Relaxed structures: amorphous SiO2/HfO2 with an oxide layer of 75% Ba and 25% Mo

Each slab has the added oxide between SiO2 below and HfO2 above. Learned potentials melted, quenched and relaxed it. DFT then relaxed only its middle, for up to 12 steps.

A slab (Ba6Hf24Mo2O108Si24), relaxed in r2SCAN:
164
Lattice="10.5 0 0 0 10.5 0 0 0 30" pbc="T T F"
O 8.869 8.301 5.254
O 10.175 5.834 5.375
O 0.759 0.532 5.511
O 6.502 7.397 5.501
O 6.655 10.052 5.504
O 6.299 2.237 5.64
O 0.396 3.266 5.557
O 8.28 4 5.655
O 0.887 8.255 5.816
Si 10.03 7.358 5.942
Si 7.415 8.677 5.898
Si 9.808 4.388 6.05
O 5.803 4.938 6.053
Si 6.811 3.659 6.247
Si 0.844 1.93 6.362
Si 6.358 0.833 6.485
Si 0.954 9.727 6.497
Si 6.037 6.415 6.696
O 2.39 1.992 6.925
O 4.859 0.7 7.201
O 2.43 9.941 7.165
O 4.779 7.23 7.338
O 7.738 0.859 7.384
O 9.678 7.114 7.505
O 7.6 8.695 7.54
O 10.159 9.803 7.519
Si 3.263 0.778 7.635
O 10.222 1.77 7.561
O 9.866 4.404 7.664
O 6.827 3.411 7.843
O 7.197 6.24 7.855
Si 9.21 0.554 8.031
Si 8.287 7.394 8.273
O 2.878 5.903 8.405
O 4.265 3.652 8.662
Si 3.914 7.117 8.681
Si 5.819 3.409 9.08
O 1.545 3.915 9.122
Si 10.425 4.048 9.121
O 3.163 0.987 9.237
Si 3.013 4.518 9.231
O 3.01 8.339 9.252
O 8.949 0.305 9.611
O 6.014 2.004 9.833
O 8.547 7.642 9.832
O 4.95 6.832 9.924
O 10.065 2.703 9.96
O 6.168 4.598 10.093
O 9.754 5.184 10.071
O 0.645 8.073 10.462
O 3.544 4.811 10.748
Si 2.215 8.437 10.677
Si 2.921 0.908 10.838
Si 5.037 5.5 10.842
Si 9.635 7.885 11.02
Si 8.7 0.255 11.212
O 2.271 9.972 11.192
O 1.792 1.987 11.341
Si 5.904 1.624 11.401
Si 0.229 2.458 11.439
O 7.154 0.577 11.632
O 4.375 1.031 11.595
Si 9.456 5.071 11.68
O 2.904 7.498 11.8
O 9.139 9.267 11.752
O 9.753 1.259 11.991
O 9.638 6.65 12.092
O 0.019 3.906 12.201
O 8.034 4.572 12.215
O 6.047 2.881 12.386
O 5.546 5.544 12.362
Si 6.563 4.349 12.96
Mo 3.681 7.749 13.565
O 5.334 8.285 13.674
O 2.791 9.118 14.166
O 1.129 2.377 14.359
Ba 0.269 10.102 14.371
O 6.665 4.4 14.511
O 3.531 6.422 14.638
Ba 4.811 0.152 15.339
Ba 9.113 3.622 15.337
O 9.062 0.931 15.486
O 3.703 2.704 15.7
Mo 1.998 2.334 15.888
O 8.601 6.043 16.022
O 0.523 8.232 15.983
Ba 6.12 6.553 16.165
O 1.945 0.632 16.343
O 6.389 1.242 16.743
Hf 9.551 7.476 16.89
O 5 8.713 16.922
O 1.201 3.474 17.03
Hf 8.197 0.711 17.196
O 8.266 8.954 17.158
O 8.571 2.668 17.675
Ba 5.153 3.264 18.095
Ba 1.786 9.079 18.36
O 9.757 0.04 18.82
O 3.855 0.125 18.768
O 3.134 5.296 18.801
O 10.026 7.713 18.833
Hf 5.24 9.146 18.79
O 7.14 4.883 18.946
O 10.318 5.162 18.906
O 6.978 10.396 19.02
Hf 1.619 4.022 19.102
Hf 8.843 3.76 19.311
O 6.737 7.718 19.256
O 2.86 2.531 19.351
Hf 8.461 8.904 19.464
O 3.982 7.885 19.587
O 0.174 2.723 19.776
O 5.274 2.229 20.401
Hf 3.527 1.047 20.487
Hf 10.22 0.99 20.538
O 8.351 2.207 20.515
Hf 6.975 6.127 20.534
Hf 3.273 6.331 20.528
Hf 10.391 6.452 20.575
O 1.55 7.485 20.593
Hf 6.76 1.026 20.706
O 1.599 0.19 20.847
O 8.636 7.479 20.911
O 1.585 4.927 20.999
O 5.127 5.43 21.024
O 8.662 4.948 21.074
O 5.149 10.178 21.066
O 8.6 10.179 21.106
O 3.361 0.931 22.706
O 6.865 0.935 22.711
O 10.357 0.936 22.707
O 3.363 6.182 22.716
O 6.868 6.184 22.715
O 10.361 6.187 22.719
O 3.36 3.655 22.905
O 6.866 3.658 22.91
O 10.364 3.659 22.915
O 3.366 8.904 22.901
O 6.869 8.907 22.904
O 10.365 8.906 22.907
Hf 1.613 4.773 23.202
Hf 5.113 4.772 23.196
Hf 8.615 4.776 23.203
Hf 1.615 10.021 23.187
Hf 5.117 10.022 23.19
Hf 8.616 10.026 23.193
Hf 3.361 2.184 24.292
Hf 6.863 2.187 24.297
Hf 10.362 2.184 24.297
Hf 3.366 7.438 24.297
Hf 6.868 7.438 24.297
Hf 10.365 7.44 24.302
O 1.611 0.891 24.658
O 5.112 0.891 24.663
O 8.613 0.893 24.668
O 1.615 3.333 24.73
O 5.11 3.333 24.72
O 8.612 3.335 24.729
O 1.615 6.145 24.673
O 5.118 6.142 24.668
O 8.614 6.146 24.677
O 1.618 8.587 24.72
O 5.116 8.585 24.718
O 8.616 8.589 24.725

A slab (Ba6Hf24Mo2O108Si24), relaxed in r2SCAN:
164
Lattice="10.5 0 0 0 10.5 0 0 0 30" pbc="T T F"
O 4.819 0.511 5.285
O 2.461 5.691 5.449
O 5.513 8.206 5.437
O 10.147 10.12 5.525
O 2.208 0.648 5.613
O 3.628 3.132 5.639
O 5.112 5.533 5.626
O 7.657 6.452 5.59
O 1.726 8.403 5.552
O 7.354 10.024 5.553
O 10.402 6.494 5.819
Si 5.764 9.775 5.88
Si 3.611 1.467 5.962
Si 6.106 6.777 6.029
Si 1.202 9.896 6.032
Si 3.704 4.766 6.051
Si 1.471 6.856 6.086
Si 8.765 9.824 6.37
Si 8.962 6.721 6.561
O 8.879 8.307 6.966
O 5.441 9.821 7.487
O 8.666 0.412 7.559
O 3.866 1.414 7.562
O 6.324 6.992 7.634
O 1.096 9.805 7.636
O 8.414 3.063 7.707
O 3.632 4.993 7.672
O 1.766 6.825 7.695
O 8.94 5.704 7.84
Si 5.03 0.634 8.379
O 6.371 1.542 8.429
Si 7.987 1.631 8.356
Si 3.048 6.274 8.517
O 0.906 1.601 8.558
Si 8.961 4.293 8.637
O 4.09 7.516 8.715
O 0.04 3.918 8.998
Si 1.056 0.047 9.054
Si 5.648 7.311 9.079
Si 0.907 2.724 9.721
O 8.612 1.578 9.819
O 4.73 0.201 9.892
O 6.303 8.573 9.874
O 8.082 4.432 9.97
O 2.478 5.949 9.973
O 10.347 9.927 10.011
O 2.364 3.351 10.095
O 5.659 6.071 10.112
O 2.051 0.101 10.33
Ba 10.346 6.857 10.769
Si 5.772 9.803 10.804
Si 2.487 4.702 11.043
O 0.491 1.966 11.114
O 6.939 0.271 11.283
Si 0.429 0.287 11.384
Si 8.24 1.229 11.357
Si 7.97 4.257 11.629
O 4.004 4.573 11.614
Si 5.285 5.577 11.628
O 8.068 2.677 12.027
O 9.387 0.381 12.115
O 6.477 4.65 12.108
O 1.333 4.91 12.059
O 4.896 9.369 12.062
O 9.012 5.26 12.223
Ba 3.513 1.556 12.333
O 4.996 6.812 12.621
O 1.245 10.319 12.743
O 0.291 7.832 12.886
O 2.858 8.233 13.157
Si 4.462 8.261 13.193
O 5.516 1.654 13.585
Si 1.365 8.799 13.56
Ba 10.342 5.372 14.35
O 5.043 8.544 14.628
Si 6.554 1.437 14.755
Ba 9.813 0.535 14.916
O 7.195 10.43 14.886
O 7.749 2.515 15.017
O 1.176 9.11 15.099
O 2.506 4.588 15.514
O 0.4 2.914 15.661
O 7.126 5.226 15.782
Ba 4.683 6.168 15.931
O 9.604 6.992 16.127
O 5.849 1.555 16.272
Hf 5.959 9.546 16.299
Mo 1.737 3.474 16.646
O 2.884 2.079 16.716
Hf 7.015 3.472 16.724
O 6.713 7.836 16.791
O 4.129 10.081 16.881
O 5.084 4.047 17.079
Hf 8.071 6.393 17.127
O 9.689 0.581 17.446
Ba 0.987 7.81 17.454
O 8.701 4.207 17.591
O 1.03 4.941 17.642
Hf 4.501 1.309 17.812
O 6.309 10.199 18.286
O 3.703 6.158 18.637
O 1.065 2.682 18.656
O 6.466 2.776 18.706
O 6.579 5.836 18.685
O 1.433 10.165 18.69
Mo 10.391 0.739 19.024
O 9.185 6.51 18.971
O 3.771 2.817 19.056
Hf 10.115 4.27 19.072
Hf 4.984 4.513 19.093
O 9.348 2.292 19.634
O 4.092 0.322 19.676
O 9.497 10.149 19.958
Hf 5.849 9.76 20.116
Hf 7.675 6.224 20.306
Hf 7.538 2.779 20.4
Hf 2.331 3.026 20.38
Hf 2.5 9.807 20.376
Hf 3.127 6.649 20.486
O 4.105 8.414 20.464
O 8.759 4.504 20.561
O 1.544 7.956 20.588
O 1.018 4.508 20.7
O 3.654 4.668 20.725
O 1.408 1.105 20.824
O 6.31 4.488 20.837
O 6.688 8.004 20.783
O 6.512 1.031 20.886
O 2.426 2.798 22.483
O 7.679 2.799 22.5
O 2.422 6.297 22.482
O 7.674 6.302 22.5
O 2.428 9.811 22.483
O 7.683 9.808 22.501
O 5.153 2.801 22.693
O 10.397 2.799 22.687
O 5.149 6.303 22.686
O 10.394 6.298 22.683
O 5.154 9.804 22.692
O 10.4 9.8 22.688
Hf 1.014 1.051 22.969
Hf 6.268 1.052 22.986
Hf 1.01 4.549 22.966
Hf 6.264 4.551 22.982
Hf 1.009 8.049 22.965
Hf 6.263 8.052 22.983
Hf 3.674 2.8 24.073
Hf 8.931 2.796 24.083
Hf 3.672 6.3 24.071
Hf 8.928 6.297 24.082
Hf 3.676 9.804 24.071
Hf 8.933 9.799 24.083
O 2.383 1.055 24.444
O 2.379 4.552 24.439
O 2.38 8.053 24.434
O 10.08 1.048 24.503
O 4.823 1.051 24.505
O 7.637 1.051 24.462
O 7.633 4.55 24.456
O 10.076 4.548 24.501
O 4.819 4.553 24.5
O 10.076 8.045 24.498
O 4.819 8.051 24.502
O 7.634 8.051 24.457

A slab (Ba6Hf24Mo2O108Si24), relaxed in r2SCAN:
164
Lattice="10.5 0 0 0 10.5 0 0 0 30" pbc="T T F"
O 3.032 5.545 5.31
O 1.016 7.548 5.345
O 3.666 2.724 5.387
O 10.329 9.98 5.536
O 8.821 7.913 5.612
O 6.169 8.656 5.735
O 4.324 0.111 5.772
O 1.853 0.997 5.918
O 9.912 2.078 6.032
O 6.963 6.157 5.975
Si 2.386 6.914 5.992
O 3.54 8.05 5.973
Si 10.304 8.427 6.014
Si 3.625 4.202 6.077
Si 3.38 1.358 6.239
Si 7.364 7.682 6.279
Si 4.714 9.126 6.316
Si 0.332 0.782 6.354
O 5.187 4.408 6.444
O 7.902 3.769 6.464
O 10.488 4.592 6.755
Si 6.7 4.818 6.821
Si 9.413 3.357 6.899
O 2.556 3.998 7.3
O 1.871 6.428 7.476
O 10.494 8.426 7.644
Si 1.29 4.928 7.712
O 3.558 1.579 7.846
O 7.48 7.823 7.878
O 4.841 9.188 7.918
O 0.295 0.471 7.957
O 6.757 5.049 8.432
O 9.469 2.91 8.46
Si 10.331 9.633 8.733
O 4.723 3.605 9.06
Si 4.346 2.032 9.173
O 0.778 4.698 9.24
O 8.783 9.64 9.203
O 5.477 0.872 9.333
Si 7.716 8.424 9.355
Si 5.081 9.782 9.392
Si 10.457 3.334 9.66
Si 5.997 4.389 9.713
O 1.083 2.232 9.945
O 6.359 9.014 9.979
O 0.7 9.533 10.075
O 3.797 9.479 10.312
O 6.947 3.312 10.491
O 8.199 7.334 10.465
O 3.601 1.979 10.6
O 5.45 5.449 10.761
O 9.565 3.526 10.982
Si 2.122 2.178 11.202
Si 8.135 2.98 11.543
Si 0.996 9.905 11.616
O 8.158 1.341 11.732
O 3.936 7.267 11.737
Si 3.624 8.864 11.844
O 1.82 0.758 11.926
Si 7.876 7.472 12.08
O 1.974 8.731 12.117
Si 5.084 6.188 12.185
O 1.974 3.312 12.274
O 7.925 9.074 12.392
O 10.162 10.198 12.476
O 6.416 7.027 12.556
Si 8.568 0.024 12.72
Ba 1.657 5.796 12.715
O 8.896 6.433 12.817
O 7.936 3.814 12.915
O 4.402 9.735 12.886
O 4.515 5.324 13.374
Ba 5.278 1.416 13.47
Si 8.704 5.066 13.807
Ba 0.325 2.064 14.092
O 10.204 4.578 14.121
O 8.259 0.582 14.164
O 1.489 7.47 14.646
O 7.817 5.324 15.097
O 4.239 3.033 15.416
O 1.359 10.129 15.786
O 5.133 0.562 15.998
Ba 5.446 5.377 15.968
Mo 1.328 8.337 16.127
O 10.281 2.151 16.478
Ba 7.968 0.654 16.809
Mo 4.635 2.007 16.854
O 10.364 7.667 16.903
O 6.218 2.97 17.09
O 2.758 7.887 17.071
Ba 9.685 4.676 17.17
Hf 0.95 0.929 17.516
O 2.813 2.149 17.454
O 10.055 10.102 17.867
O 5.016 1.521 18.694
O 8.07 7.131 18.746
O 4.786 6.912 18.806
O 2.032 10.076 18.755
O 7.786 4.518 18.861
O 1.317 4.751 18.907
O 4.481 4.099 19.024
Hf 9.684 8.397 19.017
O 7.803 9.603 18.977
O 8.13 1.818 19.131
O 4.76 9.441 19.078
Hf 3.057 8.24 19.203
O 0.862 1.907 19.318
Hf 6.486 3.034 19.337
O 1.079 7.626 19.256
Hf 2.578 3.248 19.378
Hf 6.36 8.154 19.436
Hf 1.396 0.357 20.526
Hf 4.682 0.418 20.499
Hf 7.991 0.41 20.502
Hf 4.633 5.598 20.481
Hf 8.182 5.644 20.5
O 3.032 1.637 20.637
Hf 1.008 5.917 20.552
O 2.986 6.82 20.66
O 9.707 7.032 20.657
O 9.939 9.919 20.718
O 6.389 6.791 20.847
O 6.31 1.593 20.863
O 6.364 4.283 20.986
O 2.835 4.355 21.037
O 9.889 4.525 21
O 2.949 9.534 21.008
O 6.396 9.549 21.028
O 4.649 0.268 22.649
O 1.141 0.266 22.655
O 8.151 0.262 22.659
O 1.138 5.514 22.655
O 4.647 5.513 22.651
O 8.143 5.512 22.655
O 1.142 2.989 22.843
O 4.645 2.992 22.844
O 8.142 2.985 22.844
O 1.146 8.241 22.846
O 4.65 8.243 22.834
O 8.152 8.238 22.846
Hf 2.892 4.109 23.136
Hf 6.396 4.109 23.138
Hf 9.891 4.108 23.136
Hf 2.899 9.361 23.133
Hf 6.402 9.361 23.133
Hf 9.899 9.361 23.144
Hf 1.144 1.525 24.235
Hf 4.646 1.526 24.233
Hf 8.144 1.524 24.239
Hf 1.143 6.775 24.235
Hf 4.646 6.778 24.228
Hf 8.145 6.773 24.236
O 2.9 0.237 24.6
O 6.396 0.237 24.602
O 9.899 0.236 24.616
O 2.894 5.489 24.601
O 6.396 5.487 24.607
O 9.893 5.484 24.607
O 2.893 2.677 24.663
O 6.394 2.678 24.668
O 9.892 2.676 24.664
O 2.899 7.928 24.658
O 6.394 7.928 24.658
O 9.896 7.926 24.671

A slab (Ba6Hf24Mo2O108Si24), relaxed in r2SCAN:
164
Lattice="10.5 0 0 0 10.5 0 0 0 30" pbc="T T F"
O 9.397 2.346 5.278
O 0.727 4.237 5.312
O 8.346 4.826 5.285
O 1.41 1.772 5.748
Si 9.644 3.925 5.68
O 10.32 10.194 5.769
O 6.551 6.678 5.892
O 3.377 3.662 5.955
Si 10.37 1.303 6.064
Si 1.814 3.294 6.158
O 2.364 9.515 6.273
Si 7.235 5.285 6.402
O 6.019 4.172 6.547
O 4.699 8.564 6.497
Si 0.819 9.331 6.724
O 4.219 6.012 6.817
Si 4.443 4.417 6.939
Si 5.361 7.169 6.884
O 0.429 7.787 7.052
O 9.6 4.135 7.267
Si 3.451 9.07 7.401
O 9.992 1.498 7.646
O 1.483 3.366 7.756
O 7.773 5.666 7.911
O 2.749 7.837 8.239
O 0.869 9.965 8.224
Si 0.24 4.218 8.386
Si 1.226 7.245 8.401
O 5.928 7.349 8.412
O 4.053 10.207 8.404
O 4.112 3.984 8.464
O 0.948 5.666 8.497
Si 10.428 0.563 8.899
Si 6.82 6.116 9.13
O 9.022 10.403 9.357
Si 4.885 0.3 9.722
O 6.241 4.637 9.706
O 6.389 10.181 9.665
O 5.106 1.993 9.786
Si 4.922 3.611 9.752
O 10.255 3.772 9.849
O 0.631 7.728 9.82
O 0.58 1.354 10.157
O 7.628 6.672 10.39
Si 7.816 10.394 10.445
Si 0.355 2.75 11.011
O 4.14 4.274 10.99
O 4.104 10.333 11.059
Si 0.809 7.164 11.321
O 7.75 1.145 11.403
O 1.787 5.84 11.399
O 8.243 9.076 11.368
O 1.838 3.253 11.503
Si 8.282 7.498 11.625
Si 2.742 4.558 11.749
O 9.777 6.876 11.879
O 1.469 8.353 12.133
Ba 7.384 3.486 12.152
O 9.908 2.76 12.275
Si 4.378 10.279 12.695
O 7.381 7.201 12.947
O 5.554 9.113 12.874
O 4.819 1.2 13.222
O 3.302 4.745 13.264
O 3.114 9.664 13.582
Ba 9.065 0.646 13.692
Si 6.123 7.889 13.74
Si 1.714 8.786 13.689
O 4.952 6.77 13.945
O 5.885 4.321 14.249
Si 4.539 5.212 14.305
O 0.441 9.575 14.263
O 1.855 7.452 14.614
O 8.144 3.195 14.773
Ba 1.32 4.615 15.096
O 6.571 8.351 15.237
O 7.007 0.477 15.283
O 2.169 1.947 15.438
O 8.155 5.954 15.392
Ba 4.911 1.922 15.544
O 3.784 5.121 15.703
Mo 7.569 4.404 15.889
O 10.061 1.506 16.076
Ba 10.193 7.842 16.154
Si 6.857 9.698 16.198
Ba 3.641 7.644 16.412
Mo 1.125 1.457 16.753
O 6.044 4.234 16.999
O 8.258 9.417 17.032
O 5.472 9.814 17.103
O 1.655 10.201 17.083
O 1.476 5.867 17.223
O 8.702 4.137 17.302
O 1.305 3.021 17.73
O 3.647 6.096 18.747
O 0.006 0.686 18.843
Hf 1.865 4.823 18.816
Hf 5.298 4.875 18.833
O 7.023 6.111 18.838
O 0.001 8.559 18.751
O 3.394 0.752 18.908
O 7.069 0.754 18.867
O 3.475 8.733 18.856
Hf 8.691 9.769 19.038
O 6.892 8.787 19.096
O 3.817 3.558 19.205
O 10.366 5.547 19.186
Hf 1.723 9.809 19.157
Hf 5.21 9.953 19.15
Hf 8.513 4.736 19.253
O 6.618 3.653 19.733
O 8.97 3.047 20.221
Hf 7.159 1.889 20.432
Hf 3.315 2.032 20.386
O 1.553 3.138 20.351
Hf 10.496 7.199 20.403
Hf 3.498 7.301 20.426
Hf 0.045 1.872 20.46
Hf 6.925 7.352 20.485
O 1.694 8.384 20.643
O 8.793 8.364 20.576
O 5.142 8.535 20.747
O 5.24 0.957 20.788
O 1.857 5.879 20.77
O 5.235 5.909 20.828
O 1.737 0.585 20.883
O 8.768 0.565 20.883
O 8.604 5.891 20.96
O 3.486 1.788 22.542
O 6.986 1.789 22.543
O 10.48 1.791 22.544
O 3.485 7.039 22.554
O 6.986 7.041 22.555
O 10.478 7.043 22.556
O 3.488 4.514 22.746
O 6.989 4.514 22.747
O 10.488 4.516 22.75
O 3.487 9.761 22.739
O 6.988 9.761 22.742
O 10.487 9.763 22.742
Hf 1.737 0.377 23.025
Hf 5.239 0.376 23.025
Hf 8.737 0.379 23.028
Hf 1.737 5.629 23.039
Hf 5.239 5.628 23.039
Hf 8.737 5.632 23.042
Hf 3.488 3.039 24.128
Hf 6.989 3.038 24.13
Hf 10.488 3.04 24.131
Hf 3.487 8.294 24.134
Hf 6.987 8.294 24.137
Hf 10.486 8.296 24.138
O 1.736 1.746 24.496
O 5.237 1.745 24.497
O 8.736 1.746 24.503
O 1.734 7 24.509
O 5.236 6.999 24.511
O 8.735 7 24.517
O 1.741 4.186 24.562
O 5.238 4.185 24.561
O 8.739 4.187 24.563
O 1.738 9.441 24.556
O 5.236 9.441 24.557
O 8.738 9.443 24.559

A slab (Ba6Hf24Mo2O108Si24), relaxed in r2SCAN:
164
Lattice="10.5 0 0 0 10.5 0 0 0 30" pbc="T T F"
O 9.19 0.723 5.188
O 6.332 1.3 5.168
O 3.861 0.31 5.331
O 1.359 10.039 5.414
O 3.289 8.157 5.595
O 3.444 5.372 5.747
Si 7.74 1.018 5.942
Si 4.929 1.329 6.021
Si 2.856 9.693 5.977
Si 10.483 0.13 6.059
O 4.402 2.863 6.101
Si 3.821 6.833 6.374
O 5.456 6.79 6.391
O 1.947 3.514 6.746
Si 3.469 4.04 6.697
O 7.414 4.981 6.66
O 7.447 10.14 6.724
O 8.003 7.577 6.757
O 0.426 1.409 6.929
O 7.867 2.301 6.928
O 9.841 3.925 6.895
O 9.927 9.384 6.933
Si 6.879 6.454 7.085
Si 0.567 2.962 7.321
Si 8.284 3.799 7.356
Si 8.409 9.022 7.362
O 5.157 0.792 7.555
O 3.045 9.826 7.607
O 3.082 6.84 7.852
O 3.98 4.497 8.202
O 5.314 8.679 8.375
Si 4.472 10.071 8.38
O 6.716 6.516 8.705
O 0.556 2.949 8.939
O 8.104 3.951 8.948
Si 3.309 5.774 9.038
O 8.279 9.181 8.954
Si 5.678 7.507 9.447
O 1.91 5.282 9.64
O 4.449 0.068 9.885
O 4.411 6.584 9.964
Si 1.009 3.973 10.143
Ba 5.632 2.746 10.293
Si 8.538 4.064 10.555
Si 7.907 8.978 10.556
O 10.079 4.59 10.675
O 6.404 8.212 10.686
O 10.149 0.504 10.999
O 7.592 0.021 11.066
O 2.332 0.605 11.073
O 8.389 2.491 11.053
O 1.839 3.204 11.229
Si 3.88 0.24 11.421
O 7.541 4.933 11.411
O 8.91 8.176 11.435
Si 8.738 1.013 11.637
O 4.234 4.321 11.631
Si 0.989 0.192 11.841
O 4.817 1.287 12.117
O 1.188 9.092 12.202
O 3.815 9.345 12.275
Mo 2.881 3.937 12.807
Ba 5.502 6.391 12.828
Ba 9.619 6.419 12.979
O 1.431 5.011 13.061
Si 2.531 8.708 13.062
O 0.839 1.029 13.215
O 8.785 1.009 13.274
O 2.835 7.196 13.341
O 2.893 2.455 13.66
O 3.751 4.908 14.178
Si 10.117 0.914 14.271
O 5.581 8.6 14.527
O 2.32 9.471 14.508
O 7.322 6.623 14.848
O 10.228 9.928 14.931
Ba 4.298 0.591 15.005
Hf 2.204 6.003 14.985
O 0.733 7.541 15.237
O 10.065 1.963 15.46
O 0.682 4.834 15.5
Si 1.029 9.117 15.497
Mo 6.527 7.924 15.856
O 8.027 8.742 16.259
O 2.591 2.368 16.604
O 3.238 6.49 16.594
Hf 0.682 3.301 16.719
Ba 7.65 1.005 16.926
O 4.53 4.256 16.937
O 5.17 1.779 17.003
O 1.438 9.528 16.981
O 5.65 9.469 17.03
O 5.765 6.681 17.078
Ba 9.56 6.556 17.222
Si 3.979 2.784 17.391
O 9.354 3.952 17.423
Si 4.419 5.774 17.481
O 1.693 4.534 17.91
O 0.677 7.57 18.942
Hf 2.014 9.114 18.883
Hf 5.334 9.213 18.946
O 7.568 2.289 19.015
O 3.605 2.8 19.031
O 3.726 7.999 19.037
O 0.275 2.46 19.111
O 4.374 5.608 19.099
O 7.154 8.334 19.122
O 3.6 0.011 19.175
Hf 8.877 3.793 19.339
O 7.801 5.459 19.551
Hf 1.785 3.866 19.704
O 10.454 4.936 20.042
O 1.143 10.249 20.148
O 5.786 0.149 20.316
O 8.91 0.186 20.547
Hf 4.006 1.462 20.558
Hf 7.423 7.076 20.559
Hf 0.077 1.2 20.737
Hf 7.331 1.347 20.749
Hf 0.506 6.72 20.727
Hf 3.77 6.712 20.656
O 2.251 5.395 20.9
O 2.137 2.359 21.159
O 5.579 2.554 21.214
O 9.019 2.74 21.207
O 9.217 7.639 21.187
O 5.53 7.674 21.151
O 2.173 7.935 21.159
O 0.363 1.389 22.837
O 3.86 1.39 22.839
O 7.362 1.389 22.838
O 0.364 6.64 22.841
O 3.861 6.639 22.842
O 7.359 6.641 22.842
O 0.361 3.911 23.03
O 3.861 3.912 23.035
O 7.362 3.912 23.033
O 0.361 9.161 23.033
O 3.864 9.164 23.031
O 7.36 9.161 23.036
Hf 2.11 2.793 23.323
Hf 5.611 2.794 23.323
Hf 9.111 2.793 23.322
Hf 2.112 8.044 23.326
Hf 5.61 8.042 23.328
Hf 9.111 8.043 23.327
Hf 0.362 0.128 24.419
Hf 3.863 0.128 24.42
Hf 7.362 0.127 24.421
Hf 0.362 5.377 24.421
Hf 3.86 5.377 24.424
Hf 7.361 5.377 24.422
O 2.11 1.417 24.795
O 5.612 1.412 24.79
O 9.111 1.413 24.791
O 2.108 4.226 24.849
O 9.112 4.224 24.85
O 2.111 6.668 24.798
O 5.608 6.663 24.798
O 9.111 6.664 24.796
O 2.113 9.478 24.848
O 5.612 4.222 24.852
O 5.61 9.472 24.857
O 9.112 9.474 24.853

A slab (Ba6Hf24Mo2O108Si24), relaxed in r2SCAN:
164
Lattice="10.5 0 0 0 10.5 0 0 0 30" pbc="T T F"
O 3.067 4.83 5.254
O 4.667 7.1 5.322
O 5.625 4.54 5.374
O 2.52 8.545 5.449
O 5.421 1.825 5.635
O 1.335 2.779 5.663
O 0.708 10.421 5.706
Si 4.436 5.567 5.768
O 0.04 7.7 5.784
O 4.965 9.688 5.767
O 9.241 5.176 5.894
O 7.597 3.036 6.133
Si 4.02 8.399 6.058
O 3.071 0.876 6.155
Si 5.995 3.208 6.239
Si 1.106 8.886 6.166
Si 1.522 1.25 6.269
Si 2.011 4.146 6.296
Si 4.64 0.647 6.4
Si 10.241 6.297 6.562
O 1.077 5.396 6.75
Si 8.636 4.002 6.864
O 4.352 5.691 7.389
O 9.753 3.099 7.605
O 2.792 3.655 7.649
O 3.855 8.33 7.688
O 1.115 1.322 7.814
O 5.402 3.393 7.763
O 1.316 8.785 7.793
O 5.012 0.699 7.984
O 7.817 4.798 8.02
O 9.558 6.74 7.981
Si 4.153 4.334 8.248
Si 10.461 2.067 8.622
Si 2.661 8.774 8.71
Si 8.626 5.834 8.95
O 3.036 10.247 9.256
Si 4.34 0.674 9.432
O 9.816 0.762 9.484
O 3.993 4.832 9.758
O 7.483 6.669 9.757
O 0.515 2.961 9.851
O 3.845 2.122 9.998
O 9.584 5.116 10.01
O 2.465 7.897 10.052
O 5.347 0.062 10.566
Si 10.267 0.114 10.936
O 1.263 9.972 11.142
Si 4.13 5.244 11.331
Si 6.959 6.479 11.289
Si 0.528 2.857 11.457
O 5.392 6.257 11.46
Si 2.267 8.694 11.467
O 9.286 9.468 11.511
Si 3.582 2.532 11.572
Si 9.38 5.294 11.606
O 10.351 1.437 11.938
O 2.059 2.94 11.886
O 7.775 5.189 11.898
O 4.502 3.79 12.017
O 2.853 5.881 12.026
O 9.792 6.808 11.996
O 7.376 7.798 12.137
O 3.724 9.166 12.068
Si 4.783 10.401 12.095
O 10.18 4.026 12.23
O 3.893 1.214 12.419
Si 8.961 8.167 12.481
O 1.597 7.952 12.711
O 5.906 10.297 13.247
Mo 2.321 6.504 13.915
O 9.161 8.417 14.021
O 6.984 2.167 14.308
O 1.185 5.262 14.329
Ba 0.986 10.136 14.338
O 3.949 6.119 14.454
Si 6.104 0.871 14.566
O 2.154 2.085 14.857
Ba 6.366 7.85 14.905
O 4.581 1.208 15.003
Ba 9.421 3.099 14.972
O 1.845 7.684 15.207
O 7.911 5.461 15.251
Ba 5.801 4.168 15.45
O 9.654 0.596 15.619
O 6.781 10.386 15.686
Ba 9.783 6.71 16.017
Mo 3.122 1.628 16.239
O 2.565 10.497 16.509
Hf 8.298 0.323 16.924
O 5.192 7.712 17.055
O 4.756 2.44 17.157
O 8.446 2.378 17.281
O 2.175 2.764 17.337
O 8.751 8.91 17.551
Ba 2.145 8.09 17.987
O 7.087 0.859 18.826
O 3.615 6.191 18.847
O 10.269 6.687 18.832
O 0.008 3.829 18.865
O 7.171 6.266 18.871
Hf 5.302 7.37 18.915
O 3.353 1.063 19.014
O 0.004 1.286 19.032
Hf 5.204 2.169 19.058
Hf 8.842 2.644 19.232
Hf 8.585 7.77 19.24
Hf 1.757 2.601 19.319
O 6.731 3.466 19.523
O 4.125 8.842 19.617
O 3.865 3.476 19.763
O 6.721 8.63 19.815
O 1.555 9.402 20.135
Hf 0.036 5.333 20.396
O 9.024 9.319 20.442
Hf 3.332 10.332 20.544
Hf 0.068 0.059 20.605
Hf 7.146 5.152 20.573
Hf 3.338 5.279 20.567
Hf 7.15 10.397 20.561
O 1.647 4.067 20.682
O 8.875 4.096 20.713
O 5.295 0.928 20.902
O 8.708 1.323 20.994
O 5.287 6.14 20.96
O 1.728 6.511 21.04
O 8.721 6.572 21.026
O 1.743 1.334 21.067
O 0.006 0.062 22.683
O 3.504 0.06 22.684
O 7.006 0.061 22.681
O 0.007 5.312 22.684
O 3.504 5.31 22.686
O 7.004 5.311 22.684
O 0.007 2.589 22.877
O 3.506 2.588 22.878
O 7.005 2.588 22.877
O 0.006 7.838 22.878
O 3.506 7.837 22.881
O 7.007 7.837 22.877
Hf 1.755 1.475 23.168
Hf 5.255 1.475 23.167
Hf 8.756 1.476 23.166
Hf 1.755 6.724 23.17
Hf 5.255 6.724 23.169
Hf 8.756 6.724 23.168
Hf 0.007 4.06 24.267
Hf 3.506 4.06 24.268
Hf 7.006 4.06 24.268
Hf 0.006 9.312 24.268
Hf 3.507 9.31 24.268
Hf 7.006 9.31 24.265
O 1.754 0.105 24.641
O 5.256 0.106 24.64
O 8.754 0.104 24.638
O 1.753 5.355 24.644
O 5.255 5.356 24.643
O 8.755 5.354 24.641
O 1.757 2.913 24.692
O 5.256 2.914 24.692
O 8.755 2.913 24.691
O 1.756 8.164 24.693
O 5.257 8.165 24.691
O 8.756 8.163 24.692
